Relaxed structures: amorphous Al57Si43 oxynitride with 49% N

A learned potential made each cell by melting and quenching, and DFT then relaxed it at 0 K.

A cell of the glass, with its volume free (Al24N28O30Si18), relaxed in r2SCAN+rVV10:
100
Lattice="10.3009 0 0 0 10.3009 0 0 0 10.3009" pbc="T T T"
Al 9.362 4.817 0.025
Si 0.043 8.344 0.095
Al 1.894 5.64 0.213
O 4.785 1.664 0.406
O 6.87 7.136 0.398
Si 4.333 0.06 0.478
O 2.158 1.924 0.574
O 0.29 5.615 0.999
O 8.162 4.53 1.219
O 4.241 7.525 1.154
N 5.452 4.296 1.282
Al 4.291 5.636 1.252
Al 5.897 8.143 1.341
Si 2.699 8.186 1.328
O 5.802 9.91 1.267
N 3.061 9.876 1.575
Al 7.122 0.88 1.652
O 2.692 4.898 1.664
N 9.824 8.343 1.705
Si 2.204 0.988 1.916
Al 4.889 2.697 1.878
Si 6.899 4.282 2.164
Al 0.128 6.739 2.401
N 0.704 0.918 2.599
N 6.66 2.483 2.63
N 1.964 7.343 2.638
O 3.445 1.914 2.771
Al 9.892 9.764 2.825
N 8.079 0.143 3.12
O 4.301 5.986 3.104
O 6.16 7.976 3.07
Al 2.714 5.032 3.501
N 6.95 5.416 3.518
Al 0.662 2.258 3.798
Si 5.663 6.473 3.795
Al 7.838 1.897 3.94
O 1.238 3.941 3.871
O 9.793 5.92 3.905
O 9.316 2.871 4.028
Al 7.001 9.222 4.118
Si 2.049 7.939 4.205
N 0.584 8.836 4.441
Al 3.422 2.153 4.582
O 3.686 3.941 4.579
Al 8.208 6.224 4.646
O 8.256 8.12 4.779
N 3.128 8.993 4.948
O 1.835 1.475 5.016
Al 10.046 4.345 4.991
O 2.269 6.401 4.97
N 5.422 7.03 5.328
N 5.829 9.752 5.448
Si 9.628 8.737 5.587
Al 1.661 10.074 5.64
N 7.483 1.635 5.705
Si 4.615 8.53 5.688
N 4.659 1.989 5.849
O 8.53 5.056 6.008
Al 4.624 3.789 6.137
N 9.884 0.045 6.181
Si 5.959 1.008 6.208
O 1.014 4.765 6.393
Si 8.94 1.457 6.51
O 9.859 2.836 6.475
O 6.096 4.615 6.52
Si 2.223 5.865 6.531
O 9.728 7.541 6.611
N 3.66 5.171 7.105
Al 5.374 6.388 7.058
Si 7.488 4.776 7.428
N 4.364 8.063 7.361
O 1.783 9.623 7.418
O 1.69 6.889 7.697
Al 0.473 3.693 7.755
N 6.037 0.842 7.967
Al 10.167 6.685 7.999
Al 0.387 0.235 8.132
N 7.007 6.305 8.061
N 8.879 1.096 8.207
O 1.196 1.88 8.313
Al 5.338 9.348 8.272
O 9.692 5.021 8.437
Al 2.769 8.465 8.47
O 4.52 3.299 8.6
N 7.458 3.466 8.585
Si 3.496 4.505 8.706
Si 7.473 0.258 8.802
N 7.09 8.956 8.799
Al 5.877 2.38 9.166
N 1.855 4.162 9.173
Si 7.599 7.393 9.254
Si 8.539 2.396 9.369
N 3.975 9.583 9.406
N 9.314 7.332 9.46
O 0.185 9.807 9.704
Si 1.256 2.634 9.785
O 3.723 5.698 9.795
N 9.931 3.019 10.056
N 7.445 1.341 10.21
N 1.783 7.692 10.218

A cell of the glass, with its volume free (Al25N29O30Si18), relaxed in r2SCAN+rVV10:
102
Lattice="10.3999 0 0 0 10.3999 0 0 0 10.3999" pbc="T T T"
Al 7.505 5.361 0.046
Al 2.251 10.206 0
N 0.378 9.893 0.093
O 7.438 2.379 0.42
Al 3.169 2.576 0.439
N 3.009 8.686 0.413
Si 0.274 1.254 0.557
Al 5.414 0.255 0.686
N 4.847 2.015 0.693
N 0.088 6.932 0.693
O 5.929 4.601 0.761
N 1.945 1.359 0.94
N 1.018 4.094 0.963
Si 6.102 2.955 1.231
N 8.764 4.667 1.197
Al 6.656 7.897 1.172
O 6.934 9.766 1.239
Si 10.261 5.418 1.348
N 4.807 7.246 1.482
Al 0.454 8.446 1.575
N 9.557 1.465 1.871
Al 4.852 5.474 1.898
Al 8.325 0.035 2.125
Al 8.493 3.099 2.136
Al 3.5 8.466 2.23
O 4.508 10.13 2.18
N 3.412 4.427 2.441
Si 1.736 4.137 2.485
O 7.259 7.123 2.618
O 9.504 9.091 2.636
N 6.755 2.943 2.779
O 0.675 5.423 2.935
N 1.719 8.216 2.942
Al 10.395 1.85 3.515
N 1.5 2.922 3.681
Si 4.45 0.04 3.788
O 9.3 3.3 3.813
N 5.433 5.343 3.783
O 8.159 0.283 3.851
Si 6.702 6.54 3.999
Si 3.847 4.797 4.102
O 3.835 8.97 4.149
Al 1.416 6.792 4.201
O 3.059 0.832 4.262
Al 6.646 3.898 4.298
Si 9.395 9.708 4.254
Al 1.998 9.376 4.391
N 0.496 0.219 4.462
O 5.609 0.812 4.485
O 7.792 5.353 4.481
O 2.775 5.807 4.662
Si 2.62 2.338 4.763
Al 9.471 4.8 4.831
O 3.867 3.375 4.991
O 6.304 7.759 4.958
O 10.36 6.288 5.135
N 9.038 8.863 5.655
N 1.587 8.181 5.78
O 9.257 1.491 6.006
Al 7.229 8.755 6.006
Al 5.912 1.326 6.125
N 6.75 3.112 6.128
Al 0.511 0.906 6.19
O 1.938 2.01 6.297
Al 10.138 7.577 6.381
N 9.371 4.105 6.549
O 7.033 0.033 6.555
Si 8.412 2.747 6.62
O 5.976 5.731 6.779
N 4.51 1.164 7.224
Si 2.41 7.838 7.221
O 3.263 6.39 7.348
Al 8.602 0.183 7.417
O 3.897 8.747 7.432
Si 6.297 4.354 7.524
Al 5.125 7.129 7.514
N 8.969 6.765 7.624
O 6.65 8.1 7.579
O 0.193 0.136 7.697
Al 3.014 1.999 7.861
Si 9.251 5.143 7.922
O 8.097 1.857 8.029
Si 4.279 10.221 8.207
O 4.92 4.012 8.297
N 1.123 8.019 8.395
Si 7.943 7.749 8.639
N 7.729 4.427 8.705
Al 3.5 5.023 8.725
N 8.755 9.247 8.677
O 2.768 0.37 8.766
N 0.259 5 8.885
Si 0.037 9.321 8.877
N 2.55 3.289 9.128
O 4.928 6.952 9.22
Al 8.448 2.792 9.481
O 5.228 9.986 9.48
Al 1.091 6.547 9.626
N 10.21 2.317 9.682
Si 0.896 3.642 9.677
N 2.78 5.973 10.096
N 7.461 7.133 10.131
Si 3.828 7.267 10.38

A cell of the glass, with its volume free (Al23N29O29Si19), relaxed in r2SCAN+rVV10:
100
Lattice="10.3846 0 0 0 10.3846 0 0 0 10.3846" pbc="T T T"
Si 3.133 7.447 0.073
N 0.914 3.069 0.392
Si 8.902 5.257 0.463
O 9.406 8.763 0.487
Al 1.978 0.124 0.721
N 1.924 6.416 0.81
Al 6.947 0.724 0.89
Al 6.395 3.715 0.915
N 8.644 1.354 0.98
N 5.497 2.107 0.98
O 8.151 3.959 1.202
O 7.125 7.831 1.339
N 2.848 8.752 1.37
O 9.499 6.085 1.681
Al 9.122 7.77 1.825
Si 1.371 2.815 1.972
Si 1.797 7.499 2.124
N 1.653 1.143 2.263
Al 8.753 2.522 2.349
Al 4.317 2.84 2.315
N 2.73 3.777 2.347
N 6.086 10.159 2.277
O 5.544 4.267 2.428
Si 6.669 8.611 2.699
Al 4.156 9.472 2.74
O 0.396 8.065 2.8
O 10.344 3.331 2.891
O 2.613 6.797 3.423
O 7.209 5.803 3.488
N 5.295 8.106 3.535
N 8.256 8.27 3.493
Al 6.121 1.104 3.574
N 7.544 2.226 3.659
Al 2.806 4.991 3.658
Si 1.628 0.55 3.861
N 4.566 1.99 3.864
Si 5.963 4.84 3.901
N 2.912 9.827 4.106
O 0.129 0.076 4.241
Al 9.911 8.878 4.27
Al 10.171 4.38 4.362
Al 4.036 7.225 4.445
Si 7.991 6.826 4.501
N 4.453 5.426 4.648
O 1.503 4.694 4.817
O 9.488 6.024 4.767
O 6.241 10.274 4.943
O 1.822 1.824 5.06
Al 3.586 2.185 5.342
Si 7.699 2.829 5.26
N 6.412 4.047 5.352
N 9.316 3.245 5.464
Al 5.973 8.571 5.547
N 7.092 7.211 5.845
O 4.255 8.19 5.921
O 9.736 8.184 5.855
Al 3.26 9.669 5.917
Al 0.44 2.489 6.202
Si 5.064 4.694 6.246
O 4.321 0.829 6.337
Si 5.979 0.683 6.375
Si 10.006 6.686 6.429
N 3.625 3.714 6.541
N 7.221 1.764 6.591
Al 1.964 4.948 6.628
N 1.319 6.665 6.81
O 10.277 1.103 7.094
N 1.973 9.525 7.104
O 6.148 9.656 7.208
N 0.741 3.905 7.363
N 8.933 5.742 7.419
Al 7.179 6.449 7.526
N 5.455 5.577 7.638
Al 8.646 1.374 7.703
Si 1.551 8.068 7.805
O 2.3 1.918 7.94
Al 1.318 0.526 8.03
Si 3.361 3.071 8.197
Si 9.747 4.379 8.152
O 0.096 8.245 8.569
N 8.488 10.157 8.628
O 4.714 2.278 8.687
O 9.059 2.875 8.729
Si 6.921 9.544 8.682
O 6.899 7.893 8.768
O 2.659 7.827 8.971
N 3.088 4.546 9.09
Si 4.65 5.346 9.197
Si 9.793 9.425 9.481
O 10.12 5.04 9.707
N 6.052 0.079 9.767
N 0.605 0.287 9.757
Si 4.843 1.271 9.974
O 5.722 4.442 9.961
O 7.737 5.938 10.008
Al 9.972 1.909 10.221
N 4.665 6.763 10.229
O 3.398 0.707 10.341
Al 1.607 4.735 10.312
Al 6.454 7.083 10.314

A cell of the glass, with its volume free (Al24N28O30Si18), relaxed in r2SCAN+rVV10:
100
Lattice="10.2795 0 0 0 10.2795 0 0 0 10.2795" pbc="T T T"
Al 9.712 0.066 0.223
N 0.998 1.021 0.227
O 8.662 6.892 0.206
N 9.189 4.246 0.282
N 3.459 5.707 0.463
Al 2.152 9.879 0.839
N 1.782 3.438 0.892
N 4.707 3.381 1.117
Al 5.567 9.827 1.09
Si 8.392 2.989 1.2
Al 5.89 4.859 1.151
Al 4.113 7.379 1.225
O 3.732 0.257 1.323
Si 3.244 4.193 1.332
O 7.053 8.667 1.258
Al 0.33 4.556 1.445
N 9.968 8.94 1.393
O 8.643 1.273 1.488
O 2.439 8.19 1.533
Si 9.399 7.332 1.597
Al 0.928 1.979 1.814
N 0.441 6.298 1.989
N 7.1 3.652 2.186
Si 5.58 2.629 2.363
N 5.265 6.179 2.39
O 4.924 8.719 2.432
N 5.944 0.924 2.537
N 9.909 3.147 2.491
Si 1.591 7.333 2.692
O 8.271 6.995 2.848
Al 6.431 7.706 2.793
N 1.189 0.484 2.896
O 3.048 4.497 2.943
Si 10.25 9.564 2.989
Al 4.171 0.004 3.115
Al 7.792 0.9 3.093
Si 4.007 5.681 3.566
O 2.813 6.819 3.577
O 0.741 8.287 3.722
N 8.796 9.83 3.753
O 3.373 1.62 3.95
N 5.259 3.392 3.927
Al 7.034 3.766 4.065
Si 9.683 3.147 4.203
Al 1.756 1.1 4.511
N 8.116 2.312 4.55
O 9.457 4.714 4.545
Al 8.677 6.24 4.465
O 6.293 7.704 4.585
O 7.08 5.352 4.81
N 3.841 9.493 4.753
Si 4.324 2.502 4.999
N 0.732 2.523 5.084
N 4.343 5.794 5.263
Si 5.901 6.364 5.375
Al 8.472 9.173 5.382
O 6.892 9.928 5.662
O 5.413 1.552 5.754
Al 5.209 10.074 5.796
N 8.794 7.41 5.88
O 1.748 0.174 6.095
Al 7.525 1.309 6.1
Si 2.917 9.212 6.105
N 3.256 2.942 6.304
Si 1.533 3.32 6.358
Al 2.891 6.2 6.407
N 1.429 4.989 6.509
N 9.032 0.193 6.691
N 2.212 7.878 6.765
O 6.364 6.382 7.007
O 4.216 9.714 7.244
Al 0.459 0.597 7.282
Si 7.998 6.969 7.297
Al 0.291 5.778 7.646
O 7.018 1.761 7.697
O 0.986 2.31 7.764
Si 3.851 3.031 7.914
O 5.269 3.727 8.054
N 8.794 5.656 8.056
O 3.87 6.04 8.056
Si 8.786 9.534 8.139
Al 5.53 5.412 8.338
N 7.651 8.28 8.338
Al 1.556 8.242 8.506
N 0.139 9.45 8.606
O 3.465 1.665 8.794
O 2.709 3.943 8.793
Al 4.112 10.214 8.944
N 1.296 6.46 9.006
Si 7.007 1.395 9.222
Si 2.731 5.625 9.229
O 8.299 0.318 9.393
O 2.674 9.317 9.436
Al 1.806 2.396 9.526
O 5.723 0.429 9.688
Si 8.36 5.422 9.698
N 6.595 5.715 9.845
Al 6.843 7.741 9.999
O 7.287 2.61 10.188
O 5.05 8.241 10.165

A cell of the glass, with its volume free (Al24N28O30Si18), relaxed in r2SCAN+rVV10:
100
Lattice="10.4466 0 0 0 10.4466 0 0 0 10.4466" pbc="T T T"
N 7.441 6.831 0.167
N 2.247 7.639 0.337
O 10.187 6.974 0.455
O 4.911 7.635 0.545
Al 8.135 0.012 0.681
O 0.259 2.457 0.687
Al 0.347 8.633 0.815
O 9.298 4.881 0.87
O 9.021 9.035 1.261
N 2.644 1.443 1.499
O 4.11 9.713 1.65
Al 7.973 7.662 1.866
Al 10.242 5.928 2.032
Si 2.218 7.396 2.05
Al 1.181 2.251 2.201
Al 5.024 8.246 2.203
N 7.748 0.725 2.356
N 1.546 5.855 2.429
N 1.173 8.69 2.465
Si 3.629 0.606 2.584
O 0.203 0.865 2.79
N 6.553 7.577 2.904
N 5.027 1.583 3.048
O 9.226 6.986 3.041
O 3.57 7.493 3.033
O 3.818 4.407 3.191
Si 6.403 0.656 3.393
Si 1.104 10.01 3.492
Si 2.266 4.797 3.563
Al 9.061 0.738 3.653
N 1.146 3.454 3.664
O 5.661 9.69 3.779
N 2.629 0.225 3.931
Al 4.815 3.166 3.916
Si 6.348 8.279 4.429
N 10.178 9.765 4.614
Al 9.39 7.943 4.671
O 9.189 2.622 4.752
N 7.326 0.913 4.942
O 6.458 3.525 4.925
Al 3.477 7.286 4.851
N 2.455 5.635 5.136
Si 0.404 3.027 5.185
O 3.697 2.831 5.275
Al 2.782 1.273 5.448
N 5.138 7.669 5.379
N 7.75 8.678 5.356
Si 7.662 2.507 5.468
O 2.378 8.315 5.709
N 0.954 1.535 5.829
N 10.084 6.781 5.875
Si 0.086 0.093 6.164
Al 3.471 4.363 6.205
Si 1.015 5.876 6.234
Si 7.57 10.145 6.237
N 0.619 4.19 6.425
O 4.974 5.238 6.415
O 7.399 5.978 6.639
Al 6.522 4.466 6.689
O 3.513 0.537 6.827
Al 5.803 6.883 6.814
N 9.001 0.353 7.008
N 7.648 2.934 7.138
Si 1.867 8.263 7.233
Al 8.93 6.604 7.325
N 0.756 9.543 7.346
O 6.378 10.23 7.37
N 1.65 6.637 7.725
N 3.138 3.707 7.845
Al 1.353 3.635 8.042
Al 8.925 1.829 8.208
Si 3.122 0.07 8.267
O 2.954 8.86 8.404
N 5.899 7.506 8.491
N 8.759 8.056 8.506
O 0.103 2.468 8.615
Al 9.79 9.552 8.558
N 5.932 4.433 8.731
Si 6.951 3.132 8.832
O 9.193 5.433 8.751
Si 5.999 0.097 8.959
Si 4.227 4.101 9.047
O 2.194 1.153 9.152
O 6.374 1.671 9.151
Si 7.255 8.117 9.308
N 4.357 0.058 9.491
Al 2.096 6.18 9.519
O 9.132 0.646 9.635
O 8.362 3.088 9.603
O 1.128 4.619 9.585
O 3.857 5.616 9.649
Al 0.55 1.133 9.945
Al 5.534 6.375 9.875
N 6.918 9.635 10.027
O 0.579 9.786 10.003
Al 10.017 3.749 10.082
Si 8.94 6.163 10.167
O 4.24 3.077 10.268
Al 3.706 8.791 10.341
Al 3.513 1.558 10.395
